Relaxed structures from a DFT study of Al on Mo's site at the coherent twin boundary on (112) in Mo (Im-3m)

They can include metastable forms and reference structures, such as a clean host or a free molecule. Learned potentials proposed many of the starting structures, and made any amorphous part.

A guest at one site (AlMo167), relaxed in r2SCAN with the slip held:
168
Lattice="0 -8.9119 0 8.1861 4.4559 0 0 0 36.1514" pbc="T T T"
Mo 0.905 -6.684 1.236
Mo 3.638 -6.684 1.236
Mo 0.908 -2.228 1.236
Mo 3.636 -2.228 1.236
Mo 6.362 -2.228 1.234
Mo 6.362 2.228 1.237
Mo 2.727 -4.457 2.521
Mo 5.458 -4.453 2.521
Mo 2.727 0.001 2.521
Mo 5.458 -0.002 2.521
Mo 8.184 0.001 2.523
Mo 8.184 4.455 2.523
Mo 1.823 -6.684 3.807
Mo 1.825 -2.228 3.816
Mo 4.55 -2.228 3.816
Mo 7.282 -2.228 3.809
Mo 4.547 2.228 3.824
Mo 7.28 2.228 3.809
Mo 3.652 -4.463 5.087
Mo 6.377 -4.457 5.094
Mo 0.92 -4.449 5.084
Mo 0.92 -0.007 5.084
Mo 3.652 0.007 5.087
Mo 6.377 0.001 5.094
Mo 2.707 -6.684 6.391
Mo 2.723 -2.228 6.381
Mo 5.444 -2.228 6.372
Mo 8.184 -2.228 6.363
Mo 5.469 2.228 6.383
Mo 8.179 2.228 6.38
Mo 4.554 -4.462 7.63
Mo 1.827 -4.447 7.627
Mo 7.295 -4.433 7.648
Mo 1.827 -0.009 7.627
Mo 4.554 0.006 7.63
Mo 7.295 -0.023 7.648
Al 0.859 -6.684 8.986
Mo 3.644 -6.684 8.986
Mo 0.898 -2.228 8.986
Mo 3.646 -2.228 8.986
Mo 6.292 -2.228 8.986
Mo 6.372 2.228 8.986
Mo 4.554 -4.462 10.342
Mo 1.827 -4.447 10.345
Mo 7.295 -4.433 10.324
Mo 1.827 -0.009 10.345
Mo 4.554 0.006 10.342
Mo 7.295 -0.023 10.324
Mo 2.707 -6.684 11.581
Mo 2.723 -2.228 11.591
Mo 5.444 -2.228 11.6
Mo 8.184 -2.228 11.609
Mo 5.469 2.228 11.589
Mo 8.179 2.228 11.592
Mo 3.652 -4.463 12.885
Mo 6.377 -4.457 12.878
Mo 0.92 -4.449 12.888
Mo 0.92 -0.007 12.888
Mo 3.652 0.007 12.885
Mo 6.377 0.001 12.878
Mo 4.547 2.228 14.148
Mo 1.823 -6.684 14.165
Mo 1.825 -2.228 14.156
Mo 4.55 -2.228 14.156
Mo 7.282 -2.228 14.163
Mo 7.28 2.228 14.163
Mo 8.184 0.001 15.449
Mo 8.184 4.455 15.449
Mo 2.727 -4.457 15.451
Mo 5.458 -4.453 15.451
Mo 2.727 0.001 15.451
Mo 5.458 -0.002 15.451
Mo 0.905 -6.684 16.736
Mo 3.638 -6.684 16.736
Mo 0.908 -2.228 16.736
Mo 3.636 -2.228 16.736
Mo 6.362 -2.228 16.738
Mo 6.362 2.228 16.735
Mo 1.817 -4.456 18.021
Mo 4.544 -4.456 18.024
Mo 7.274 -4.456 18.023
Mo 1.817 0 18.021
Mo 4.544 0.001 18.024
Mo 7.274 0 18.023
Mo 2.726 -6.684 19.307
Mo 2.726 -2.228 19.308
Mo 5.456 -2.228 19.306
Mo 8.184 -2.228 19.307
Mo 5.455 2.228 19.308
Mo 8.184 2.228 19.306
Mo 0.909 -4.456 20.594
Mo 3.638 -4.455 20.594
Mo 6.366 -4.456 20.594
Mo 0.909 0 20.594
Mo 3.638 0 20.594
Mo 6.366 0 20.594
Mo 1.814 -6.684 21.884
Mo 1.813 -2.228 21.884
Mo 4.542 -2.228 21.884
Mo 7.271 -2.228 21.884
Mo 4.542 2.228 21.884
Mo 7.27 2.228 21.884
Mo 2.719 -4.457 23.164
Mo 5.448 -4.456 23.164
Mo 8.177 -4.456 23.164
Mo 2.719 0.001 23.164
Mo 5.448 0 23.164
Mo 8.177 0 23.164
Mo 0.917 -6.684 24.452
Mo 3.645 -6.684 24.452
Mo 0.917 -2.228 24.451
Mo 3.646 -2.228 24.451
Mo 6.375 -2.228 24.452
Mo 6.374 2.228 24.451
Mo 1.817 -4.456 25.705
Mo 4.546 -4.456 25.705
Mo 7.275 -4.456 25.705
Mo 1.817 0 25.705
Mo 4.546 0 25.705
Mo 7.275 0 25.705
Mo 0.02 -6.684 27.062
Mo 2.749 -6.684 27.062
Mo 0.019 -2.228 27.062
Mo 2.748 -2.228 27.062
Mo 5.477 -2.228 27.062
Mo 5.478 2.228 27.062
Mo 1.817 -4.456 28.418
Mo 4.546 -4.456 28.418
Mo 7.275 -4.456 28.418
Mo 1.817 0 28.418
Mo 4.546 0 28.418
Mo 7.275 0 28.418
Mo 0.917 -6.684 29.672
Mo 3.645 -6.684 29.671
Mo 0.917 -2.228 29.673
Mo 3.646 -2.228 29.672
Mo 6.375 -2.228 29.672
Mo 6.374 2.228 29.672
Mo 2.719 -4.457 30.959
Mo 5.448 -4.456 30.959
Mo 8.177 -4.456 30.96
Mo 2.719 0.001 30.959
Mo 5.448 0 30.959
Mo 8.177 0 30.96
Mo 1.814 -6.684 32.239
Mo 1.813 -2.228 32.239
Mo 4.542 -2.228 32.239
Mo 7.271 -2.228 32.239
Mo 4.542 2.228 32.24
Mo 7.27 2.228 32.239
Mo 0.909 -4.456 33.529
Mo 3.638 -4.455 33.53
Mo 6.366 -4.456 33.529
Mo 0.909 0 33.529
Mo 3.638 0 33.53
Mo 6.366 0 33.529
Mo 2.726 -6.684 34.816
Mo 2.726 -2.228 34.816
Mo 5.456 -2.228 34.817
Mo 8.184 -2.228 34.817
Mo 5.455 2.228 34.815
Mo 8.184 2.228 34.817
Mo 1.817 -4.456 36.102
Mo 4.544 -4.456 36.1
Mo 7.274 -4.456 36.1
Mo 1.817 0 36.102
Mo 4.544 0.001 36.1
Mo 7.274 0 36.1

A guest at one site (AlMo167), relaxed in r2SCAN with the slip held:
168
Lattice="0 -8.9119 0 8.1861 4.4559 0 0 0 36.1514" pbc="T T T"
Mo 0.905 -6.684 1.238
Mo 3.636 -6.686 1.237
Mo 0.905 -2.228 1.238
Mo 3.636 -2.226 1.237
Mo 6.368 -2.229 1.237
Mo 6.368 2.229 1.237
Mo 2.73 -4.456 2.527
Mo 5.457 -4.456 2.527
Mo 0.004 0 2.524
Mo 2.729 0 2.513
Mo 5.447 0 2.538
Mo 8.183 0 2.52
Mo 1.829 -6.673 3.808
Mo 1.829 -2.239 3.808
Mo 4.563 -2.219 3.81
Mo 7.281 -2.223 3.813
Mo 4.563 2.219 3.81
Mo 7.281 2.223 3.813
Mo 0.916 -4.456 5.092
Mo 3.663 -4.456 5.091
Mo 6.372 -4.456 5.093
Mo 0.911 0 5.061
Mo 3.626 0 5.134
Mo 6.408 0 5.101
Mo 0.022 -6.722 6.401
Mo 2.748 -6.656 6.363
Mo 2.748 -2.256 6.363
Mo 0.022 -2.19 6.401
Mo 5.468 -2.229 6.378
Mo 5.468 2.229 6.378
Mo 1.835 -4.456 7.618
Mo 4.585 -4.456 7.64
Mo 7.272 -4.456 7.642
Al 1.871 0 7.6
Mo 4.62 0 7.631
Mo 7.304 0 7.634
Mo 0.89 -6.677 9
Mo 3.613 -6.706 8.965
Mo 0.89 -2.235 9
Mo 3.613 -2.206 8.965
Mo 6.357 -2.225 9.002
Mo 6.357 2.225 9.002
Mo 1.806 -4.456 10.332
Mo 4.524 -4.456 10.334
Mo 1.796 0 10.302
Mo 4.547 0 10.345
Mo 7.276 0 10.344
Mo 7.258 -4.456 10.361
Mo 2.716 -6.688 11.598
Mo 2.716 -2.224 11.598
Mo 5.441 -2.227 11.596
Mo 8.169 -2.225 11.595
Mo 5.441 2.227 11.596
Mo 8.169 2.225 11.595
Mo 0.914 -4.456 12.879
Mo 3.634 -4.456 12.869
Mo 6.364 -4.456 12.884
Mo 0.91 0 12.868
Mo 3.633 0 12.869
Mo 6.369 0 12.886
Mo 1.82 -6.684 14.159
Mo 1.82 -2.228 14.159
Mo 4.548 -2.226 14.162
Mo 7.278 -2.23 14.158
Mo 4.548 2.226 14.162
Mo 7.278 2.23 14.158
Mo 2.725 -4.456 15.449
Mo 5.451 -4.456 15.449
Mo 2.721 0 15.448
Mo 5.452 0 15.446
Mo 8.183 -4.456 15.453
Mo 8.183 0 15.452
Mo 0.908 -6.684 16.737
Mo 3.637 -6.685 16.736
Mo 0.908 -2.228 16.737
Mo 3.637 -2.227 16.736
Mo 6.366 -2.227 16.739
Mo 6.366 2.227 16.739
Mo 1.821 -4.456 18.022
Mo 4.549 -4.456 18.022
Mo 7.277 -4.456 18.02
Mo 1.822 0 18.021
Mo 4.548 0 18.022
Mo 7.276 0 18.021
Mo 0.005 -6.684 19.307
Mo 2.732 -6.684 19.306
Mo 0.005 -2.228 19.307
Mo 2.732 -2.228 19.306
Mo 5.461 -2.229 19.306
Mo 5.461 2.229 19.306
Mo 0.915 -4.456 20.593
Mo 3.644 -4.456 20.593
Mo 6.373 -4.456 20.594
Mo 0.915 0 20.593
Mo 3.645 0 20.593
Mo 6.374 0 20.594
Mo 1.822 -6.684 21.884
Mo 1.822 -2.228 21.884
Mo 4.549 -2.228 21.884
Mo 7.278 -2.228 21.884
Mo 4.549 2.228 21.884
Mo 7.278 2.228 21.884
Mo 2.727 -4.456 23.164
Mo 5.456 -4.456 23.163
Mo 2.727 0 23.164
Mo 5.456 0 23.163
Mo 8.185 0 23.164
Mo 8.185 4.456 23.163
Mo 0.925 -6.684 24.45
Mo 3.654 -6.684 24.45
Mo 0.925 -2.228 24.45
Mo 3.654 -2.228 24.45
Mo 6.382 -2.228 24.451
Mo 6.382 2.228 24.451
Mo 1.827 -4.456 25.705
Mo 4.555 -4.456 25.705
Mo 7.283 -4.456 25.705
Mo 1.827 0 25.706
Mo 4.555 0 25.705
Mo 7.284 0 25.706
Mo 0.018 -6.684 27.06
Mo 2.746 -6.684 27.06
Mo 0.018 -2.228 27.06
Mo 2.746 -2.228 27.06
Mo 5.476 -2.228 27.061
Mo 5.476 2.228 27.061
Mo 1.806 -4.456 28.417
Mo 4.535 -4.456 28.419
Mo 7.264 -4.456 28.417
Mo 1.805 0 28.42
Mo 4.537 0 28.417
Mo 7.263 0 28.42
Mo 0.908 -6.684 29.672
Mo 3.637 -6.684 29.671
Mo 0.908 -2.228 29.672
Mo 3.637 -2.227 29.671
Mo 6.365 -2.228 29.672
Mo 6.365 2.228 29.672
Mo 2.71 -4.456 30.96
Mo 5.438 -4.456 30.959
Mo 8.167 -4.456 30.962
Mo 2.711 0 30.959
Mo 5.438 0 30.96
Mo 8.168 0 30.96
Mo 1.806 -6.683 32.238
Mo 1.806 -2.229 32.238
Mo 4.535 -2.229 32.241
Mo 7.262 -2.228 32.238
Mo 4.535 2.229 32.241
Mo 7.262 2.228 32.238
Mo 0.901 -4.456 33.531
Mo 3.63 -4.456 33.529
Mo 6.36 -4.456 33.531
Mo 0.902 0 33.528
Mo 3.628 0 33.531
Mo 6.359 0 33.529
Mo 2.721 -6.685 34.818
Mo 2.721 -2.227 34.818
Mo 5.448 -2.227 34.814
Mo 8.18 -2.228 34.815
Mo 5.448 2.227 34.814
Mo 8.18 2.228 34.815
Mo 1.815 -4.456 36.103
Mo 4.542 -4.456 36.103
Mo 7.269 -4.456 36.1
Mo 1.815 0 36.108
Mo 4.545 0 36.103
Mo 7.267 0 36.105

A guest at one site (AlMo167), relaxed in r2SCAN with the slip held:
168
Lattice="0 -8.9119 0 8.1861 4.4559 0 0 0 36.1514" pbc="T T T"
Mo 0.914 -6.684 1.226
Mo 3.632 -6.684 1.248
Mo 0.913 -2.228 1.24
Mo 3.639 -2.228 1.241
Mo 6.372 -2.228 1.243
Mo 6.368 2.228 1.235
Mo 2.736 -4.464 2.516
Mo 5.453 -4.461 2.521
Mo 0.002 -4.446 2.517
Mo 0.002 -0.01 2.517
Mo 2.736 0.008 2.516
Mo 5.453 0.005 2.521
Mo 1.8 -6.684 3.841
Mo 1.824 -2.228 3.813
Mo 4.538 -2.228 3.812
Mo 7.27 -2.228 3.773
Mo 4.573 2.228 3.82
Mo 7.266 2.228 3.81
Mo 3.643 -4.455 5.086
Mo 0.921 -4.426 5.068
Mo 6.39 -4.423 5.112
Mo 0.921 -0.029 5.068
Mo 3.643 -0.001 5.086
Mo 6.39 -0.033 5.112
Mo 2.743 -6.684 6.363
Mo 2.709 -2.228 6.383
Mo 5.406 -2.228 6.375
Al 8.172 -2.228 6.377
Mo 5.432 2.228 6.376
Mo 8.164 2.228 6.373
Mo 1.777 -4.487 7.608
Mo 4.528 -4.46 7.636
Mo 7.242 -4.482 7.649
Mo 1.777 0.031 7.608
Mo 4.528 0.004 7.636
Mo 7.242 0.026 7.649
Mo 0.916 -6.684 8.997
Mo 3.628 -6.684 8.987
Mo 0.907 -2.228 8.987
Mo 3.608 -2.228 8.978
Mo 6.367 -2.228 8.95
Mo 6.351 2.228 8.979
Mo 1.842 -4.454 10.34
Mo 4.567 -4.455 10.342
Mo 7.301 -4.455 10.348
Mo 1.842 -0.002 10.34
Mo 4.567 -0.001 10.342
Mo 7.301 -0.001 10.348
Mo 0.002 -6.684 11.595
Mo 2.73 -6.684 11.593
Mo 0 -2.228 11.585
Mo 2.729 -2.228 11.595
Mo 5.465 -2.228 11.583
Mo 5.46 2.228 11.595
Mo 0.929 -4.457 12.881
Mo 3.657 -4.454 12.88
Mo 6.386 -4.455 12.88
Mo 0.929 0.001 12.881
Mo 3.657 -0.002 12.88
Mo 6.386 -0.001 12.88
Mo 1.827 -6.684 14.16
Mo 1.827 -2.228 14.159
Mo 4.557 -2.228 14.161
Mo 7.285 -2.228 14.158
Mo 4.556 2.228 14.161
Mo 7.285 2.228 14.159
Mo 0 -4.456 15.453
Mo 2.73 -4.456 15.452
Mo 5.458 -4.455 15.452
Mo 0 0 15.453
Mo 2.73 0 15.452
Mo 5.458 0 15.452
Mo 0.908 -6.684 16.737
Mo 3.637 -6.684 16.737
Mo 0.908 -2.228 16.738
Mo 3.637 -2.228 16.737
Mo 6.366 -2.228 16.738
Mo 6.365 2.228 16.738
Mo 1.817 -4.456 18.023
Mo 4.546 -4.456 18.023
Mo 7.274 -4.456 18.023
Mo 1.817 0 18.023
Mo 4.546 0 18.023
Mo 7.274 0 18.023
Mo 2.725 -6.684 19.308
Mo 2.725 -2.228 19.307
Mo 5.453 -2.228 19.307
Mo 8.182 -2.228 19.307
Mo 5.454 2.228 19.307
Mo 8.183 2.228 19.307
Mo 0.905 -4.456 20.594
Mo 3.634 -4.456 20.595
Mo 6.363 -4.456 20.595
Mo 0.905 0 20.594
Mo 3.634 0 20.595
Mo 6.363 0 20.595
Mo 1.808 -6.684 21.885
Mo 1.808 -2.228 21.885
Mo 4.537 -2.228 21.885
Mo 7.265 -2.228 21.885
Mo 4.537 2.228 21.885
Mo 7.265 2.228 21.885
Mo 2.712 -4.456 23.164
Mo 5.441 -4.456 23.165
Mo 8.17 -4.456 23.165
Mo 2.712 0 23.164
Mo 5.441 0 23.165
Mo 8.17 0 23.165
Mo 0.909 -6.684 24.451
Mo 3.637 -6.684 24.451
Mo 0.909 -2.228 24.451
Mo 3.637 -2.228 24.451
Mo 6.366 -2.228 24.452
Mo 6.366 2.228 24.452
Mo 1.807 -4.456 25.705
Mo 4.536 -4.456 25.705
Mo 7.265 -4.456 25.705
Mo 1.807 0 25.705
Mo 4.536 0 25.705
Mo 7.265 0.001 25.705
Mo 0.008 -6.684 27.062
Mo 2.738 -6.684 27.062
Mo 0.009 -2.228 27.062
Mo 2.737 -2.228 27.061
Mo 5.466 -2.228 27.062
Mo 5.467 2.228 27.063
Mo 1.82 -4.457 28.416
Mo 4.55 -4.455 28.419
Mo 7.278 -4.455 28.419
Mo 1.82 0.001 28.416
Mo 4.55 -0.001 28.419
Mo 7.278 -0.001 28.419
Mo 0.924 -6.684 29.674
Mo 3.651 -6.684 29.674
Mo 0.922 -2.228 29.674
Mo 3.65 -2.228 29.673
Mo 6.38 -2.228 29.676
Mo 6.379 2.228 29.673
Mo -0.001 -4.455 30.959
Mo 2.728 -4.455 30.962
Mo 5.455 -4.456 30.961
Mo -0.001 -0.001 30.959
Mo 2.728 -0.001 30.962
Mo 5.455 0 30.961
Mo 1.82 -6.684 32.24
Mo 1.821 -2.228 32.24
Mo 4.552 -2.228 32.243
Mo 7.279 -2.228 32.237
Mo 4.551 2.228 32.24
Mo 7.278 2.228 32.241
Mo 0.918 -4.457 33.531
Mo 3.645 -4.456 33.528
Mo 6.377 -4.457 33.528
Mo 0.918 0.001 33.531
Mo 3.645 0 33.528
Mo 6.377 0.001 33.528
Mo 0.005 -6.684 34.822
Mo 2.739 -6.684 34.819
Mo 0.009 -2.228 34.819
Mo 2.736 -2.228 34.817
Mo 5.462 -2.228 34.814
Mo 5.461 2.228 34.821
Mo 1.826 -4.458 36.103
Mo 4.559 -4.454 36.102
Mo 7.281 -4.455 36.105
Mo 1.826 0.003 36.103
Mo 4.559 -0.002 36.102
Mo 7.281 -0.001 36.105

A guest at one site (AlMo167), relaxed in r2SCAN with the slip held:
168
Lattice="0 -8.9119 0 8.1861 4.4559 0 0 0 36.1514" pbc="T T T"
Al 0.91 -6.684 1.235
Mo 3.672 -6.684 1.231
Mo 0.91 -2.228 1.235
Mo 3.645 -2.228 1.237
Mo 6.336 -2.228 1.235
Mo 6.36 2.228 1.228
Mo 2.709 -4.487 2.502
Mo 5.455 -4.458 2.523
Mo 2.709 0.032 2.502
Mo 5.455 0.002 2.523
Mo 8.173 0.032 2.531
Mo 8.173 4.424 2.531
Mo 1.83 -6.684 3.834
Mo 1.835 -2.228 3.81
Mo 4.531 -2.228 3.8
Mo 7.305 -2.228 3.775
Mo 4.564 2.228 3.811
Mo 7.278 2.228 3.805
Mo 3.649 -4.452 5.087
Mo 0.916 -4.449 5.09
Mo 6.371 -4.448 5.089
Mo 0.916 -0.007 5.09
Mo 3.649 -0.004 5.087
Mo 6.371 -0.008 5.089
Mo 2.72 -6.684 6.369
Mo 2.723 -2.228 6.374
Mo 5.46 -2.228 6.359
Mo 8.176 -2.228 6.378
Mo 5.453 2.228 6.366
Mo 8.179 2.228 6.368
Mo 1.823 -4.458 7.625
Mo 4.549 -4.456 7.625
Mo 7.278 -4.454 7.627
Mo 1.823 0.002 7.625
Mo 4.549 0 7.625
Mo 7.278 -0.002 7.627
Mo 0.901 -6.684 8.982
Mo 3.631 -6.684 8.985
Mo 0.9 -2.228 8.984
Mo 3.63 -2.228 8.979
Mo 6.356 -2.228 8.981
Mo 6.358 2.228 8.986
Mo 1.825 -4.454 10.341
Mo 4.555 -4.456 10.344
Mo 7.283 -4.456 10.341
Mo 1.825 -0.002 10.341
Mo 4.555 0 10.344
Mo 7.283 0 10.341
Mo 2.723 -6.684 11.593
Mo 2.724 -2.228 11.594
Mo 5.452 -2.228 11.594
Mo 8.181 -2.228 11.594
Mo 5.452 2.228 11.594
Mo 8.181 2.228 11.595
Mo 0.921 -4.455 12.881
Mo 3.649 -4.456 12.881
Mo 6.378 -4.456 12.883
Mo 0.921 0 12.881
Mo 3.649 0 12.881
Mo 6.378 0 12.883
Mo 1.825 -6.684 14.161
Mo 1.825 -2.228 14.161
Mo 4.553 -2.228 14.161
Mo 7.282 -2.228 14.161
Mo 4.554 2.228 14.161
Mo 7.282 2.228 14.161
Mo 0 -4.456 15.452
Mo 2.728 -4.456 15.452
Mo 5.457 -4.456 15.452
Mo 0 0 15.452
Mo 2.728 0 15.452
Mo 5.457 0 15.452
Mo 0.909 -6.684 16.739
Mo 3.638 -6.684 16.739
Mo 0.909 -2.228 16.739
Mo 3.637 -2.228 16.739
Mo 6.366 -2.228 16.739
Mo 6.367 2.228 16.739
Mo 1.819 -4.456 18.024
Mo 4.548 -4.456 18.024
Mo 7.277 -4.456 18.023
Mo 1.819 0 18.024
Mo 4.548 0 18.024
Mo 7.277 0 18.023
Mo 0 -6.684 19.308
Mo 2.729 -6.684 19.308
Mo 0.001 -2.228 19.308
Mo 2.729 -2.228 19.308
Mo 5.458 -2.228 19.308
Mo 5.458 2.228 19.308
Mo 0.91 -4.456 20.595
Mo 3.639 -4.456 20.595
Mo 6.368 -4.456 20.595
Mo 0.91 0 20.595
Mo 3.639 0 20.595
Mo 6.368 0 20.595
Mo 1.814 -6.684 21.886
Mo 1.814 -2.228 21.886
Mo 4.542 -2.228 21.886
Mo 7.271 -2.228 21.886
Mo 4.542 2.228 21.886
Mo 7.271 2.228 21.886
Mo 2.718 -4.456 23.166
Mo 5.447 -4.456 23.165
Mo 8.176 -4.456 23.165
Mo 2.718 0 23.166
Mo 5.447 0 23.165
Mo 8.176 0 23.165
Mo 0.913 -6.684 24.453
Mo 3.643 -6.684 24.452
Mo 0.914 -2.228 24.453
Mo 3.642 -2.228 24.452
Mo 6.371 -2.228 24.453
Mo 6.372 2.228 24.453
Mo 1.813 -4.455 25.707
Mo 4.541 -4.456 25.706
Mo 7.269 -4.456 25.707
Mo 1.813 -0.001 25.707
Mo 4.541 0 25.706
Mo 7.269 0 25.707
Mo 0.009 -6.684 27.063
Mo 2.736 -6.684 27.062
Mo 0.009 -2.228 27.065
Mo 2.738 -2.228 27.063
Mo 5.467 -2.228 27.064
Mo 5.466 2.228 27.063
Mo 1.814 -4.457 28.421
Mo 4.542 -4.457 28.416
Mo 7.272 -4.457 28.419
Mo 1.814 0.001 28.421
Mo 4.542 0.001 28.416
Mo 7.272 0.001 28.419
Mo 0.913 -6.684 29.678
Mo 3.646 -6.684 29.676
Mo 0.917 -2.228 29.675
Mo 3.645 -2.228 29.674
Mo 6.37 -2.228 29.672
Mo 6.37 2.228 29.679
Mo 2.721 -4.458 30.962
Mo 5.453 -4.455 30.963
Mo 8.177 -4.455 30.964
Mo 2.721 0.002 30.962
Mo 5.453 -0.001 30.963
Mo 8.177 -0.001 30.964
Mo 1.817 -6.684 32.234
Mo 1.815 -2.228 32.246
Mo 4.541 -2.228 32.248
Mo 7.274 -2.228 32.246
Mo 7.272 2.228 32.241
Mo 4.535 2.228 32.253
Mo 3.645 -4.464 33.527
Mo 6.365 -4.461 33.529
Mo 0.913 -4.448 33.528
Mo 0.913 -0.008 33.528
Mo 3.645 0.008 33.527
Mo 6.365 0.005 33.529
Mo 2.732 -2.228 34.822
Mo 5.446 -2.228 34.815
Mo 8.178 -2.228 34.787
Mo 5.479 2.228 34.824
Mo 8.176 2.228 34.816
Mo 2.705 -6.684 34.85
Mo 4.551 -4.454 36.096
Mo 1.831 -4.427 36.087
Mo 7.298 -4.424 36.118
Mo 1.831 -0.029 36.087
Mo 4.551 -0.002 36.096
Mo 7.298 -0.032 36.118

A guest at one site (AlMo167), relaxed in r2SCAN with the slip held:
168
Lattice="0 -8.9119 0 8.1861 4.4559 0 0 0 36.1514" pbc="T T T"
Mo 0.896 -6.654 1.247
Mo 3.616 -6.716 1.215
Mo 0.896 -2.258 1.247
Mo 3.616 -2.196 1.215
Mo 6.364 -2.226 1.235
Mo 6.364 2.226 1.235
Mo 2.738 -4.456 2.519
Mo 5.434 -4.456 2.51
Mo 0.023 0 2.486
Mo 2.733 0 2.546
Mo 5.467 0 2.519
Mo 8.182 0 2.514
Mo 1.821 -6.677 3.811
Mo 1.821 -2.235 3.811
Mo 4.555 -2.232 3.808
Mo 7.274 -2.235 3.811
Mo 4.555 2.232 3.808
Mo 7.274 2.235 3.811
Mo 0.916 -4.456 5.08
Mo 3.646 -4.456 5.086
Mo 6.383 -4.456 5.074
Mo 0.914 0 5.091
Mo 3.647 0 5.079
Mo 6.376 0 5.08
Mo 2.721 -6.684 6.371
Mo 2.721 -2.228 6.371
Mo 5.445 -2.228 6.373
Mo 8.177 -2.23 6.373
Mo 5.445 2.228 6.373
Mo 8.177 2.23 6.373
Mo 1.821 -4.456 7.627
Mo 4.555 -4.456 7.624
Mo 7.278 -4.456 7.625
Mo 1.827 0 7.619
Mo 4.551 0 7.631
Mo 7.277 0 7.629
Mo 0.9 -6.685 8.984
Mo 3.629 -6.683 8.986
Mo 0.9 -2.227 8.984
Mo 3.629 -2.229 8.986
Mo 6.359 -2.227 8.987
Mo 6.359 2.227 8.987
Mo 1.827 -4.456 10.342
Mo 4.554 -4.456 10.34
Mo 7.283 -4.456 10.342
Mo 1.826 0 10.34
Mo 4.557 0 10.342
Mo 7.287 0 10.343
Mo 2.725 -6.685 11.594
Mo 2.725 -2.227 11.594
Mo 5.454 -2.228 11.596
Mo 8.182 -2.228 11.595
Mo 5.454 2.228 11.596
Mo 8.182 2.228 11.595
Mo 0.922 -4.456 12.883
Mo 3.65 -4.456 12.882
Mo 6.378 -4.456 12.882
Mo 0.921 0 12.882
Mo 3.649 0 12.883
Mo 6.378 0 12.883
Mo 1.825 -6.684 14.161
Mo 1.825 -2.228 14.161
Mo 4.554 -2.228 14.162
Mo 7.283 -2.228 14.162
Mo 4.554 2.228 14.162
Mo 7.283 2.228 14.162
Mo 0 -4.456 15.452
Mo 2.728 -4.456 15.453
Mo 5.457 -4.456 15.453
Mo 0 0 15.452
Mo 2.728 0 15.453
Mo 5.457 0 15.452
Mo 0.909 -6.684 16.739
Mo 3.638 -6.684 16.739
Mo 0.909 -2.228 16.739
Mo 3.638 -2.228 16.739
Mo 6.367 -2.228 16.739
Mo 6.367 2.228 16.739
Mo 1.819 -4.456 18.024
Mo 4.548 -4.456 18.024
Mo 7.276 -4.456 18.024
Mo 1.819 0 18.024
Mo 4.548 0 18.024
Mo 7.277 0 18.024
Mo 0 -6.684 19.309
Mo 2.729 -6.684 19.308
Mo 0 -2.228 19.309
Mo 2.729 -2.228 19.308
Mo 5.458 -2.228 19.308
Mo 5.458 2.228 19.308
Mo 0.91 -4.456 20.595
Mo 3.639 -4.456 20.595
Mo 6.367 -4.456 20.595
Mo 0.91 0 20.595
Mo 3.639 0 20.595
Mo 6.368 0 20.595
Mo 1.813 -6.684 21.886
Mo 1.813 -2.228 21.886
Mo 4.542 -2.228 21.886
Mo 7.271 -2.228 21.886
Mo 4.542 2.228 21.886
Mo 7.271 2.228 21.886
Mo 2.717 -4.456 23.165
Mo 5.446 -4.456 23.165
Mo 8.175 -4.456 23.165
Mo 2.717 0 23.166
Mo 5.446 0 23.165
Mo 8.175 0 23.165
Mo 0.913 -6.685 24.453
Mo 3.642 -6.683 24.453
Mo 0.913 -2.227 24.453
Mo 3.642 -2.228 24.453
Mo 6.37 -2.228 24.452
Mo 6.37 2.228 24.452
Mo 1.811 -4.456 25.705
Mo 4.538 -4.456 25.705
Mo 7.267 -4.456 25.706
Mo 1.812 0 25.708
Mo 4.542 0 25.706
Mo 7.27 0 25.707
Mo 0.01 -6.683 27.061
Mo 2.738 -6.685 27.063
Mo 0.01 -2.229 27.061
Mo 2.738 -2.227 27.063
Mo 5.466 -2.229 27.06
Mo 5.466 2.229 27.06
Mo 1.817 -4.456 28.421
Mo 4.547 -4.456 28.419
Mo 7.274 -4.456 28.417
Mo 1.812 0 28.429
Mo 4.547 0 28.422
Mo 7.269 0 28.424
Mo 0.918 -6.684 29.677
Mo 3.647 -6.686 29.674
Mo 0.918 -2.228 29.677
Mo 3.647 -2.226 29.674
Mo 6.379 -2.228 29.675
Mo 6.379 2.228 29.675
Mo 2.723 -4.456 30.967
Mo 5.448 -4.456 30.968
Mo 8.177 -4.456 30.969
Mo 2.724 0 30.957
Mo 5.441 0 30.974
Mo 8.179 0 30.962
Mo 1.818 -6.677 32.237
Mo 1.818 -2.235 32.237
Mo 4.551 -2.221 32.237
Mo 7.269 -2.224 32.24
Mo 4.551 2.221 32.237
Mo 7.269 2.224 32.24
Mo 0.9 -4.456 33.528
Mo 3.642 -4.456 33.533
Mo 6.358 -4.456 33.528
Mo 0.906 0 33.502
Mo 6.391 0 33.538
Mo 3.615 0 33.562
Mo 0.022 -6.716 34.833
Mo 2.742 -6.654 34.801
Mo 2.742 -2.258 34.801
Mo 0.022 -2.196 34.833
Mo 5.461 -2.23 34.812
Mo 5.461 2.23 34.812
Mo 1.819 -4.456 36.1
Mo 4.554 -4.456 36.103
Mo 7.246 -4.456 36.102
Al 1.819 0 36.1
Mo 4.578 0 36.097
Mo 7.27 0 36.096
